Relaxed structures from a DFT study of these cases:
- off-center O on Si's site in CoSi2 (Fm-3m)
- interstitial O in CoSi2 (Fm-3m)
- off-center O on Co's site in CoSi2 (Fm-3m)

They can include metastable forms and reference structures, such as a clean host or a free molecule. Learned potentials proposed many of the starting structures, and made any amorphous part.

A periodic cell (Co64OSi128), relaxed in r2SCAN:
193
Lattice="0 10.632 10.632 10.632 0 10.632 10.632 10.632 0" pbc="T T T"
Co 7.974 7.974 0.004
Co 10.632 10.632 0.004
Si 3.987 3.987 1.003
Si 1.331 1.331 1.322
Si 6.643 6.643 1.322
Si 9.303 9.303 1.329
Co 2.664 0.017 2.658
Co 0.017 2.664 2.658
O 3.987 3.987 2.658
Co 7.957 5.31 2.658
Co 5.31 7.957 2.658
Co 10.631 7.975 2.658
Co 7.975 10.631 2.658
Si 3.995 1.293 4.03
Si 1.293 3.995 4.03
Si 6.681 3.979 4.03
Si 6.643 6.643 3.994
Si 9.297 6.644 3.981
Si 3.979 6.681 4.03
Si 6.644 9.297 3.981
Si 9.303 9.303 3.987
Si 11.962 9.309 3.981
Si 9.309 11.962 3.981
Si 11.963 11.963 3.994
Si 3.987 3.987 4.313
Co 5.321 5.321 5.346
Co 7.974 7.974 5.312
Co 10.632 10.632 5.312
Co 13.285 13.285 5.346
Si 9.305 3.99 6.647
Si 9.301 6.643 6.64
Si 11.952 6.654 6.628
Si 3.99 9.305 6.647
Si 6.643 9.301 6.64
Si 9.303 9.303 6.634
Si 11.963 9.305 6.64
Si 14.616 9.301 6.647
Si 6.654 11.952 6.628
Si 9.305 11.963 6.64
Si 9.301 14.616 6.647
Si 6.647 1.327 6.661
Si 6.656 3.982 6.669
Si 1.327 6.647 6.661
Si 3.982 6.656 6.669
Si 6.654 6.654 6.659
Si 11.952 11.952 6.659
Si 14.624 11.95 6.669
Si 11.95 14.624 6.669
Si 3.987 3.987 6.766
Co 7.978 5.318 7.98
Co 5.318 7.978 7.98
Co 10.627 7.978 7.962
Co 7.978 10.627 7.962
Co 13.288 10.628 7.98
Co 18.61 10.627 7.986
Co 10.628 13.288 7.98
Co 15.957 13.281 8.004
Co 13.281 15.957 8.004
Co 10.627 18.61 7.986
Si 9.305 1.331 9.308
Si 6.653 3.99 9.316
Si 9.301 3.984 9.301
Si 11.95 3.992 9.279
Si 6.643 6.643 9.307
Si 11.959 6.647 9.287
Si 3.99 6.653 9.316
Si 9.301 6.655 9.296
Si 14.613 6.656 9.279
Si 1.331 9.305 9.308
Si 3.984 9.301 9.301
Si 6.655 9.301 9.296
Si 9.303 9.303 9.299
Si 11.951 9.305 9.296
Si 14.622 9.305 9.301
Si 17.275 9.301 9.308
Si 3.992 11.95 9.279
Si 6.647 11.959 9.287
Si 9.305 11.951 9.296
Si 11.963 11.963 9.307
Si 14.616 11.953 9.316
Si 17.286 11.952 9.32
Si 6.656 14.613 9.279
Si 9.305 14.622 9.301
Si 11.953 14.616 9.316
Si 14.619 14.619 9.336
Si 9.301 17.275 9.308
Si 11.952 17.286 9.32
Co 10.624 5.327 10.615
Co 7.975 7.975 10.63
Co 13.279 7.982 10.615
Co 5.327 10.624 10.615
Co 10.631 10.631 10.63
Co 15.948 10.626 10.642
Co 7.982 13.279 10.615
Co 13.287 13.287 10.641
Co 18.612 13.29 10.642
Co 10.626 15.948 10.642
Co 15.951 15.951 10.641
Co 13.29 18.612 10.642
Si 11.925 3.995 11.918
Si 14.611 6.681 11.918
Si 3.995 11.925 11.918
Si 6.681 14.611 11.918
Si 9.307 3.991 11.959
Si 6.648 6.648 11.964
Si 9.301 6.648 11.96
Si 11.943 6.663 11.955
Si 3.991 9.307 11.959
Si 6.648 9.301 11.96
Si 9.303 9.303 11.952
Si 11.958 9.305 11.96
Si 14.615 9.299 11.959
Si 17.276 9.297 11.967
Si 6.663 11.943 11.955
Si 9.305 11.958 11.96
Si 11.958 11.958 11.964
Si 14.618 11.958 11.966
Si 17.279 11.959 11.963
Si 19.941 11.962 11.967
Si 9.299 14.615 11.959
Si 11.958 14.618 11.966
Si 14.619 14.619 11.968
Si 17.279 14.62 11.966
Si 9.297 17.276 11.967
Si 11.959 17.279 11.963
Si 14.62 17.279 11.966
Si 11.962 19.941 11.967
Co 7.979 5.317 13.29
Co 13.222 5.384 13.29
Co 5.317 7.979 13.29
Co 10.621 7.984 13.29
Co 7.984 10.621 13.29
Co 13.289 10.627 13.29
Co 5.384 13.222 13.29
Co 10.627 13.289 13.29
Co 15.951 13.287 13.29
Co 13.287 15.951 13.29
Si 9.301 6.648 14.62
Si 11.943 6.663 14.625
Si 6.648 9.301 14.62
Si 9.303 9.303 14.628
Si 11.958 9.305 14.62
Si 14.615 9.299 14.621
Si 6.663 11.943 14.625
Si 9.305 11.958 14.62
Si 11.958 11.958 14.616
Si 14.618 11.958 14.614
Si 17.279 11.959 14.617
Si 9.299 14.615 14.621
Si 11.958 14.618 14.614
Si 14.619 14.619 14.612
Si 17.279 14.62 14.614
Si 19.939 14.623 14.621
Si 11.959 17.279 14.617
Si 14.62 17.279 14.614
Si 17.28 17.28 14.616
Si 14.623 19.939 14.621
Co 15.948 10.626 15.938
Co 13.287 13.287 15.939
Co 18.612 13.29 15.938
Co 10.626 15.948 15.938
Co 15.951 15.951 15.939
Co 13.29 18.612 15.938
Co 7.975 7.975 15.95
Co 13.279 7.982 15.965
Co 10.631 10.631 15.95
Co 7.982 13.279 15.965
Co 21.256 15.959 15.965
Co 15.959 21.256 15.965
Si 14.619 14.619 17.244
Si 9.303 9.303 17.281
Si 11.951 9.305 17.284
Si 9.305 11.951 17.284
Si 11.963 11.963 17.273
Si 14.616 11.953 17.264
Si 11.953 14.616 17.264
Si 17.285 14.621 17.264
Si 14.621 17.285 17.264
Si 17.275 17.275 17.273
Si 19.933 17.287 17.284
Si 17.287 19.933 17.284
Co 13.288 10.628 18.6
Co 10.628 13.288 18.6
Co 15.957 13.281 18.576
Co 18.61 15.95 18.6
Co 13.281 15.957 18.576
Co 15.95 18.61 18.6
Si 14.619 14.619 19.814
Si 11.952 11.952 19.921
Si 17.286 17.286 19.921
Si 19.935 19.935 19.946
Co 13.285 13.285 21.234
Co 15.953 15.953 21.234

A periodic cell (Co63OSi128), relaxed in r2SCAN:
192
Lattice="0 10.632 10.632 10.632 0 10.632 10.632 10.632 0" pbc="T T T"
O 0.705 0.705 0
Co 2.751 2.751 0
Co 5.332 5.332 0
Co 7.967 7.967 0
Si 6.646 6.646 1.339
Si 9.277 9.277 1.304
Si 1.437 1.437 1.373
Si 4.031 4.031 1.368
Co 10.623 8.004 2.629
Co 8.004 10.623 2.629
Co 13.259 10.629 2.628
Co 10.629 13.259 2.628
Co 5.322 2.655 2.668
Co 2.655 5.322 2.668
Co 7.977 5.317 2.665
Co 5.317 7.977 2.665
Si 3.984 1.32 3.984
Si 1.32 3.984 3.984
Si 3.982 3.982 3.993
Si 6.647 3.99 3.99
Si 3.99 6.647 3.99
Si 6.644 6.644 3.995
Si 9.307 6.649 3.986
Si 6.649 9.307 3.986
Si 9.297 9.297 4.001
Si 11.967 9.3 4.019
Si 9.3 11.967 4.019
Si 11.958 11.958 4.006
Co 5.319 0.001 5.32
Co 7.97 2.661 5.317
Co 0.001 5.319 5.32
Co 5.312 5.312 5.318
Co 10.633 5.319 5.312
Co 2.661 7.97 5.317
Co 7.976 7.976 5.318
Co 5.319 10.633 5.312
Co 10.631 10.631 5.313
Co 13.284 13.284 5.314
Si 3.983 3.983 6.646
Si 6.644 3.987 6.65
Si 9.31 3.987 6.646
Si 3.987 6.644 6.65
Si 6.644 6.644 6.643
Si 9.302 6.645 6.645
Si 11.957 6.65 6.643
Si 3.987 9.31 6.646
Si 6.645 9.302 6.645
Si 9.303 9.303 6.648
Si 11.963 9.3 6.649
Si 14.616 9.304 6.644
Si 6.65 11.957 6.643
Si 9.3 11.963 6.649
Si 14.616 11.961 6.644
Si 9.304 14.616 6.644
Si 11.961 14.616 6.644
Si 6.649 1.319 6.651
Si 1.319 6.649 6.651
Si 11.96 11.96 6.651
Co 10.629 2.627 8.003
Co 7.975 5.317 7.974
Co 13.286 5.322 7.964
Co 5.317 7.975 7.974
Co 10.63 7.977 7.974
Co 2.627 10.629 8.003
Co 7.977 10.63 7.974
Co 13.288 10.63 7.975
Co 5.322 13.286 7.964
Co 10.63 13.288 7.975
Co 15.946 13.288 7.973
Co 13.288 15.946 7.973
Si 9.182 1.425 9.199
Si 1.425 9.182 9.199
Si 6.645 3.986 9.309
Si 9.305 4.018 9.3
Si 11.973 4.004 9.31
Si 3.986 6.645 9.309
Si 6.645 6.645 9.302
Si 9.303 6.653 9.302
Si 11.963 6.652 9.299
Si 14.62 6.653 9.299
Si 4.018 9.305 9.3
Si 6.653 9.303 9.302
Si 9.302 9.302 9.305
Si 11.961 9.302 9.303
Si 14.617 9.301 9.3
Si 17.261 9.292 9.3
Si 4.004 11.973 9.31
Si 6.652 11.963 9.299
Si 9.302 11.961 9.303
Si 11.961 11.961 9.304
Si 14.61 11.96 9.301
Si 17.242 11.963 9.299
Si 6.653 14.62 9.299
Si 9.301 14.617 9.3
Si 11.96 14.61 9.301
Si 14.618 14.618 9.3
Si 11.963 17.242 9.299
Si 9.292 17.261 9.3
Co 8.005 2.632 10.632
Co 10.634 5.317 10.632
Co 2.632 8.005 10.632
Co 7.972 7.972 10.632
Co 13.289 7.975 10.632
Co 5.317 10.634 10.632
Co 10.632 10.632 10.632
Co 15.947 10.63 10.632
Co 7.975 13.289 10.632
Co 13.292 13.292 10.632
Co 10.63 15.947 10.632
Co 15.946 15.946 10.632
Si 9.305 4.018 11.963
Si 11.973 4.004 11.954
Si 6.645 6.645 11.962
Si 9.303 6.653 11.962
Si 11.963 6.652 11.964
Si 14.62 6.653 11.965
Si 4.018 9.305 11.963
Si 6.653 9.303 11.962
Si 9.302 9.302 11.959
Si 11.961 9.302 11.961
Si 14.617 9.301 11.964
Si 17.261 9.292 11.964
Si 4.004 11.973 11.954
Si 6.652 11.963 11.964
Si 9.302 11.961 11.961
Si 11.961 11.961 11.959
Si 14.61 11.96 11.963
Si 17.242 11.963 11.965
Si 6.653 14.62 11.965
Si 9.301 14.617 11.964
Si 11.96 14.61 11.963
Si 14.618 14.618 11.964
Si 17.277 14.618 11.955
Si 11.963 17.242 11.965
Si 9.292 17.261 11.964
Si 14.618 17.277 11.955
Si 19.814 12.057 12.065
Si 12.057 19.814 12.065
Co 7.975 5.317 13.29
Co 5.317 7.975 13.29
Co 10.63 7.977 13.289
Co 7.977 10.63 13.289
Co 13.288 10.63 13.289
Co 10.63 13.288 13.289
Co 15.946 13.288 13.291
Co 13.288 15.946 13.291
Si 9.302 6.645 14.619
Si 11.957 6.65 14.621
Si 6.645 9.302 14.619
Si 9.303 9.303 14.616
Si 11.963 9.3 14.615
Si 14.616 9.304 14.62
Si 6.65 11.957 14.621
Si 9.3 11.963 14.615
Si 11.96 11.96 14.613
Si 14.616 11.961 14.619
Si 17.281 11.951 14.613
Si 9.304 14.616 14.62
Si 11.961 14.616 14.619
Si 14.615 14.615 14.618
Si 17.276 14.619 14.614
Si 19.942 14.619 14.618
Si 11.951 17.281 14.613
Si 14.619 17.276 14.614
Si 17.276 17.276 14.621
Si 14.619 19.942 14.618
Co 7.976 7.976 15.946
Co 13.284 13.284 15.949
Co 18.602 13.293 15.947
Co 15.944 15.944 15.946
Co 13.293 18.602 15.947
Co 10.631 10.631 15.951
Si 11.967 9.3 17.244
Si 9.3 11.967 17.244
Si 9.297 9.297 17.263
Si 11.958 11.958 17.258
Si 14.616 11.952 17.28
Si 11.952 14.616 17.28
Si 14.614 14.614 17.271
Si 17.279 14.622 17.274
Si 14.622 17.279 17.274
Si 17.276 17.276 17.269
Si 19.939 17.281 17.278
Si 17.281 19.939 17.278
Co 18.609 15.949 18.598
Co 15.949 18.609 18.598
Co 21.255 18.636 18.635
Co 18.636 21.255 18.635
Si 12.069 12.069 19.891
Si 14.663 14.663 19.896
Si 17.278 17.278 19.925
Si 19.909 19.909 19.959

A periodic cell (Co63OSi128), relaxed in r2SCAN:
192
Lattice="0 10.632 10.632 10.632 0 10.632 10.632 10.632 0" pbc="T T T"
Co 2.59 2.59 0
Co 5.304 5.304 0
Co 7.975 7.975 0
O 9.453 9.453 0
Si 1.265 1.265 1.311
Si 3.96 3.96 1.31
Si 6.642 6.642 1.315
Si 9.218 9.218 1.613
Co 5.305 2.658 2.65
Co 2.658 5.305 2.65
Co 7.97 5.32 2.659
Co 5.32 7.97 2.659
Co 10.646 7.995 2.677
Co 7.995 10.646 2.677
Co 13.274 10.642 2.667
Co 10.642 13.274 2.667
Si 3.983 1.334 3.991
Si 1.334 3.983 3.991
Si 3.989 3.989 3.987
Si 6.635 3.989 3.976
Si 3.989 6.635 3.976
Si 6.647 6.647 3.994
Si 9.306 6.639 4.004
Si 6.639 9.306 4.004
Si 11.974 9.3 4.043
Si 9.3 11.974 4.043
Si 11.968 11.968 4.018
Si 9.311 9.311 4.099
Co 5.31 0.001 5.307
Co 2.666 2.666 5.328
Co 7.966 2.668 5.299
Co 0.001 5.31 5.307
Co 5.316 5.316 5.317
Co 10.633 5.31 5.325
Co 2.668 7.966 5.299
Co 7.969 7.969 5.338
Co 13.3 7.966 5.333
Co 5.31 10.633 5.325
Co 7.966 13.3 5.333
Co 10.641 10.641 5.354
Si 6.639 1.336 6.628
Si 6.645 3.989 6.644
Si 9.304 3.983 6.643
Si 1.336 6.639 6.628
Si 3.989 6.645 6.644
Si 3.983 9.304 6.643
Si 3.991 3.991 6.651
Si 6.639 6.639 6.658
Si 9.304 6.639 6.657
Si 11.962 6.642 6.656
Si 6.639 9.304 6.657
Si 9.301 9.301 6.678
Si 11.972 9.297 6.666
Si 14.622 9.305 6.651
Si 6.642 11.962 6.656
Si 9.297 11.972 6.666
Si 11.973 11.973 6.664
Si 14.623 11.96 6.65
Si 9.305 14.622 6.651
Si 11.96 14.623 6.65
Co 5.319 2.662 7.976
Co 2.662 5.319 7.976
Co 7.973 5.308 7.981
Co 5.308 7.973 7.981
Co 10.635 7.969 7.985
Co 7.969 10.635 7.985
Co 13.297 10.633 7.985
Co 10.633 13.297 7.985
Si 9.267 1.401 9.206
Si 1.401 9.267 9.206
Si 6.655 3.974 9.319
Si 9.305 3.997 9.292
Si 11.959 3.984 9.296
Si 6.643 6.643 9.3
Si 9.301 6.643 9.306
Si 11.963 6.638 9.308
Si 14.617 6.641 9.303
Si 3.974 6.655 9.319
Si 3.997 9.305 9.292
Si 6.643 9.301 9.306
Si 9.302 9.302 9.309
Si 11.964 9.301 9.308
Si 14.62 9.3 9.305
Si 17.247 9.307 9.272
Si 3.984 11.959 9.296
Si 6.638 11.963 9.308
Si 9.301 11.964 9.308
Si 11.963 11.963 9.307
Si 14.622 11.966 9.306
Si 17.263 11.96 9.29
Si 6.641 14.617 9.303
Si 9.3 14.62 9.305
Si 11.966 14.622 9.306
Si 14.621 14.621 9.302
Si 9.307 17.247 9.272
Si 11.96 17.263 9.29
Co 5.317 5.317 10.632
Co 10.631 5.305 10.632
Co 7.969 7.969 10.632
Co 13.294 7.971 10.632
Co 5.305 10.631 10.632
Co 10.633 10.633 10.632
Co 15.961 10.634 10.632
Co 18.652 13.232 10.632
Co 7.971 13.294 10.632
Co 13.294 13.294 10.632
Co 10.634 15.961 10.632
Co 13.232 18.652 10.632
Si 17.287 14.606 11.945
Si 14.606 17.287 11.945
Si 9.305 3.997 11.972
Si 11.959 3.984 11.968
Si 6.643 6.643 11.964
Si 9.301 6.643 11.957
Si 11.963 6.638 11.956
Si 14.617 6.641 11.961
Si 3.997 9.305 11.972
Si 6.643 9.301 11.957
Si 9.302 9.302 11.955
Si 11.964 9.301 11.956
Si 14.62 9.3 11.959
Si 17.247 9.307 11.992
Si 3.984 11.959 11.968
Si 6.638 11.963 11.956
Si 9.301 11.964 11.956
Si 11.963 11.963 11.957
Si 14.622 11.966 11.958
Si 17.263 11.96 11.974
Si 6.641 14.617 11.961
Si 9.3 14.62 11.959
Si 11.966 14.622 11.958
Si 14.621 14.621 11.962
Si 9.307 17.247 11.992
Si 11.96 17.263 11.974
Si 19.899 12.033 12.058
Si 12.033 19.899 12.058
Co 7.973 5.308 13.283
Co 5.308 7.973 13.283
Co 10.635 7.969 13.279
Co 7.969 10.635 13.279
Co 13.297 10.633 13.279
Co 10.633 13.297 13.279
Co 15.951 13.294 13.288
Co 13.294 15.951 13.288
Si 9.304 6.639 14.607
Si 11.962 6.642 14.608
Si 6.639 9.304 14.607
Si 9.301 9.301 14.586
Si 11.972 9.297 14.598
Si 14.622 9.305 14.613
Si 6.642 11.962 14.608
Si 9.297 11.972 14.598
Si 11.973 11.973 14.599
Si 14.623 11.96 14.614
Si 17.271 11.968 14.636
Si 9.305 14.622 14.613
Si 11.96 14.623 14.614
Si 14.623 14.623 14.613
Si 17.277 14.621 14.62
Si 19.936 14.615 14.621
Si 11.968 17.271 14.636
Si 14.621 17.277 14.62
Si 17.271 17.271 14.606
Si 14.615 19.936 14.621
Co 7.969 7.969 15.926
Co 10.641 10.641 15.91
Co 13.298 13.298 15.936
Co 15.948 15.948 15.946
Si 9.311 9.311 17.165
Si 11.974 9.3 17.221
Si 9.3 11.974 17.221
Si 11.968 11.968 17.246
Si 14.615 11.966 17.273
Si 11.966 14.615 17.273
Si 14.621 14.621 17.277
Si 17.267 14.621 17.288
Si 14.621 17.267 17.288
Si 17.279 17.279 17.27
Si 19.938 17.27 17.26
Si 17.27 19.938 17.26
Co 10.646 7.995 18.587
Co 7.995 10.646 18.587
Co 13.274 10.642 18.597
Co 10.642 13.274 18.597
Co 15.937 13.29 18.614
Co 13.29 15.937 18.614
Co 18.602 15.952 18.605
Co 15.952 18.602 18.605
Si 19.85 19.85 19.651
Si 17.274 17.274 19.949
Si 11.897 11.897 19.953
Si 14.592 14.592 19.954

A periodic cell (Co64OSi127), relaxed in r2SCAN:
192
Lattice="0 10.632 10.632 10.632 0 10.632 10.632 10.632 0" pbc="T T T"
O 1.329 2.454 1.329
Si 4.015 4.001 1.313
Si 6.648 6.646 1.322
Si 9.306 9.3 1.348
Co 2.649 5.297 2.649
Co 5.318 2.665 2.655
Co 5.313 7.967 2.657
Co 10.619 7.952 2.671
Co 7.956 10.617 2.68
Co 10.598 13.214 2.692
Si 3.965 1.335 3.965
Si 1.313 4.001 4.015
Si 3.989 3.983 3.989
Si 6.647 3.985 3.988
Si 3.982 6.635 3.982
Si 6.641 6.637 3.984
Si 9.294 6.632 3.996
Si 6.637 9.286 3.996
Si 9.294 9.285 3.996
Si 11.942 9.3 3.984
Si 11.965 11.921 4.039
Si 9.282 11.96 4.008
Co 5.302 0.01 5.302
Co 2.655 2.665 5.318
Co 5.315 5.311 5.315
Co 2.657 7.967 5.313
Co 7.967 7.957 5.323
Co 13.289 7.988 5.308
Co 5.314 10.624 5.314
Co 10.61 10.617 5.334
Si 6.645 1.324 6.645
Si 3.988 3.985 6.647
Si 6.645 3.985 6.645
Si 9.302 3.985 6.643
Si 1.322 6.646 6.648
Si 3.984 6.637 6.641
Si 6.645 6.629 6.645
Si 9.306 6.637 6.649
Si 11.968 6.646 6.642
Si 3.996 9.286 6.637
Si 6.645 9.297 6.645
Si 14.615 9.313 6.64
Si 6.645 11.949 6.645
Si 11.953 11.96 6.643
Si 14.615 11.963 6.645
Si 9.298 14.622 6.647
Si 11.954 14.623 6.648
Si 9.293 9.286 6.653
Si 11.958 9.299 6.651
Si 9.296 11.965 6.652
Co 7.988 0.01 7.988
Co 10.635 2.665 7.971
Co 7.975 5.311 7.975
Co 5.323 7.957 7.967
Co 10.633 7.967 7.977
Co 15.951 7.99 7.971
Co 2.68 10.617 7.956
Co 7.976 10.624 7.976
Co 13.284 10.636 7.974
Co 10.629 13.292 7.976
Co 15.949 13.286 7.973
Co 13.286 15.944 7.972
Si 9.325 1.335 9.325
Si 6.643 3.985 9.302
Si 9.301 3.983 9.301
Si 11.977 4.001 9.275
Si 3.996 6.632 9.294
Si 6.649 6.637 9.306
Si 9.307 6.635 9.307
Si 11.961 6.645 9.303
Si 14.622 6.653 9.3
Si 1.348 9.3 9.306
Si 3.996 9.285 9.294
Si 6.653 9.286 9.293
Si 9.307 9.296 9.307
Si 11.96 9.303 9.301
Si 14.62 9.311 9.302
Si 17.282 9.313 9.307
Si 4.008 11.96 9.282
Si 6.652 11.965 9.296
Si 9.302 11.96 9.302
Si 11.958 11.964 9.305
Si 14.619 11.959 9.302
Si 17.276 11.963 9.307
Si 6.647 14.622 9.298
Si 9.302 14.623 9.302
Si 11.959 14.619 9.304
Si 14.62 14.618 9.302
Si 9.308 17.285 9.308
Si 11.958 17.272 9.298
Co 7.971 2.665 10.635
Co 10.641 5.297 10.641
Co 2.671 7.952 10.619
Co 7.977 7.967 10.633
Co 13.292 7.979 10.63
Co 18.614 7.988 10.633
Co 5.334 10.617 10.61
Co 10.631 10.632 10.631
Co 15.948 10.636 10.638
Co 2.692 13.214 10.598
Co 7.976 13.292 10.629
Co 13.292 13.291 10.63
Co 10.633 15.948 10.633
Co 15.95 15.944 10.636
Co 10.648 21.248 10.648
Si 3.984 9.3 11.942
Si 9.275 4.001 11.977
Si 11.961 4.108 11.961
Si 6.642 6.646 11.968
Si 9.303 6.645 11.961
Si 14.619 6.645 11.961
Si 11.961 6.69 11.961
Si 6.651 9.299 11.958
Si 9.301 9.303 11.96
Si 11.961 9.311 11.961
Si 14.621 9.303 11.962
Si 17.271 9.299 11.964
Si 4.039 11.921 11.965
Si 19.882 11.921 11.956
Si 6.643 11.96 11.953
Si 9.305 11.964 11.958
Si 11.961 11.965 11.961
Si 14.617 11.964 11.964
Si 17.279 11.96 11.969
Si 6.648 14.623 11.954
Si 9.304 14.619 11.959
Si 11.961 14.619 11.961
Si 14.618 14.619 11.963
Si 17.274 14.623 11.968
Si 9.298 17.272 11.958
Si 11.961 17.282 11.961
Si 14.624 17.272 11.964
Si 11.961 19.904 11.961
Co 5.308 7.988 13.289
Co 10.63 7.979 13.292
Co 7.974 10.636 13.284
Co 13.291 10.632 13.291
Co 10.63 13.291 13.292
Co 15.946 13.292 13.293
Co 7.972 15.944 13.286
Co 13.289 15.948 13.289
Co 18.606 15.952 13.301
Co 13.274 21.248 13.274
Si 11.961 6.645 14.619
Si 9.3 6.653 14.622
Si 6.64 9.313 14.615
Si 9.302 9.311 14.62
Si 11.962 9.303 14.621
Si 14.615 9.296 14.615
Si 6.645 11.963 14.615
Si 9.302 11.959 14.619
Si 11.964 11.964 14.617
Si 14.62 11.96 14.62
Si 17.27 11.965 14.626
Si 9.302 14.618 14.62
Si 11.963 14.619 14.618
Si 14.62 14.623 14.62
Si 17.275 14.622 14.624
Si 19.94 14.587 14.613
Si 11.964 17.272 14.624
Si 14.614 17.285 14.614
Si 17.274 17.289 14.62
Si 14.596 19.956 14.596
Co 10.638 10.636 15.948
Co 7.973 13.286 15.949
Co 13.293 13.292 15.946
Co 15.945 15.96 15.945
Co 21.253 15.952 15.948
Co 7.971 7.99 15.951
Co 18.592 13.294 15.962
Co 10.636 15.944 15.95
Si 9.307 9.313 17.282
Si 11.964 9.299 17.271
Si 9.307 11.963 17.276
Si 11.969 11.96 17.279
Si 14.626 11.965 17.27
Si 11.968 14.623 17.274
Si 14.624 14.622 17.275
Si 17.277 14.639 17.277
Si 14.62 17.289 17.274
Si 17.277 17.287 17.277
Si 19.934 17.289 17.28
Si 17.277 19.955 17.277
Co 10.633 7.988 18.614
Co 15.962 13.294 18.592
Co 13.301 15.952 18.606
Co 18.609 15.96 18.609
Si 11.956 11.921 19.882
Si 14.613 14.587 19.94
Si 17.28 17.289 19.934
Si 19.957 19.956 19.957
Co 15.948 15.952 21.253
